Relaxed surfaces of GaAlO3 (R32)

Miller indices refer to the conventional cell with roughly a = 4.9 Å, c = 13.4 Å. A slab's termination, or an adsorbate's site, needn't be the most stable one. Unless it was free, the lattice is the bulk crystal's, which may come from another functional.

A (01-12) slab with H added as an adsorbate (4 Al, 4 Ga, 1 H and 12 O atoms, net moment 1 μB), relaxed in RPBE with the first 10 atoms held:
21
Lattice="4.9741 0 0 0 5.3321 0 0 0 19.8751" pbc="T T F"
O 0.816 0.635 5.816
O 1.723 3.238 5.843
Ga 0.151 4.181 6.213
Al 2.334 1.524 6.293
O 3.396 0.006 6.748
O 3.932 2.669 6.733
Ga 4.939 1.204 7.556
Al 2.509 3.844 7.57
O 1.757 1.957 8.038
O 0.826 4.552 8.106
O 3.336 3.716 9.272
O 4.261 1.061 9.364
Ga 2.517 1.994 9.778
Al 4.957 4.421 9.801
O 0.955 3.017 10.616
O 1.607 0.516 10.693
Al 0.029 1.443 11.03
O 4.357 5.092 11.522
Ga 2.57 4.464 11.747
O 3.583 2.356 11.833
H 3.082 1.808 12.457

A (01-12) slab (4 Al, 4 Ga and 12 O atoms), relaxed in RPBE with the first 10 atoms held:
20
Lattice="4.9741 0 0 0 5.3321 0 0 0 19.8751" pbc="T T F"
O 0.816 0.635 5.816
O 1.723 3.238 5.843
Ga 0.151 4.181 6.213
Al 2.334 1.524 6.293
O 3.396 0.006 6.748
O 3.932 2.669 6.733
Ga 4.939 1.204 7.556
Al 2.509 3.844 7.57
O 1.757 1.957 8.038
O 0.826 4.552 8.106
O 4.245 1.053 9.338
O 3.314 3.794 9.269
Ga 2.452 1.811 9.82
Al 0.024 4.503 9.806
O 1.448 0.342 10.642
O 0.909 3.006 10.626
Al 4.821 1.49 11.082
Ga 2.642 4.166 11.163
O 4.214 5.11 11.535
O 3.304 2.38 11.559
